Relaxed point defects in Hf2TiN3 (I4/mmm)

Each is one defect in a periodic cell, named by the atoms that it adds and removes. Nearby atoms may have rearranged, and its site needn't be the most stable one. Unless it was free, the lattice is the bulk crystal's, which may come from another functional.

O in place of one N atom (Hf18N26OTi9), relaxed in r2SCAN:
54
Lattice="9.4259 0 0 0 9.4259 0 -4.7129 -4.7129 6.7061" pbc="T T T"
Ti 0 0 0
Ti 3.171 0 0
Ti 6.254 0 0
N 1.538 1.538 0
N 7.888 1.538 0
N 4.713 1.615 0
Ti 3.036 3.036 0
Ti 6.39 3.036 0
Ti 0 3.171 0
N 1.615 4.713 0
O 4.713 4.713 0
N 7.81 4.713 0
Ti 0 6.254 0
Ti 3.036 6.39 0
Ti 6.39 6.39 0
N 4.713 7.81 0
N 1.538 7.888 0
N 7.888 7.888 0
Hf 1.582 1.582 2.137
Hf 4.713 1.571 2.133
Hf 7.844 1.582 2.137
Hf 1.571 4.713 2.133
Hf 7.855 4.713 2.133
Hf 1.582 7.844 2.137
Hf 7.844 7.844 2.137
Hf 4.713 7.855 2.133
N 3.139 0 2.249
N 6.287 0 2.249
N 0 3.139 2.249
N 3.147 3.147 2.238
N 6.279 3.147 2.238
Hf 4.713 4.713 2.174
N 0 6.287 2.249
N 3.147 6.279 2.238
N 6.279 6.279 2.238
N 0 0 2.275
N 4.713 4.713 4.431
N -1.566 -1.566 4.468
N 1.566 -1.566 4.468
N 4.713 -1.574 4.457
Hf 0 0 4.532
N -1.566 1.566 4.468
N 1.566 1.566 4.468
N 4.713 1.574 4.457
N -1.574 4.713 4.457
N 1.574 4.713 4.457
Hf -3.131 -3.131 4.569
Hf 0 -3.142 4.573
Hf 3.131 -3.131 4.569
Hf -3.142 0 4.573
Hf 3.142 0 4.573
Hf -3.131 3.131 4.569
Hf 0 3.142 4.573
Hf 3.131 3.131 4.569
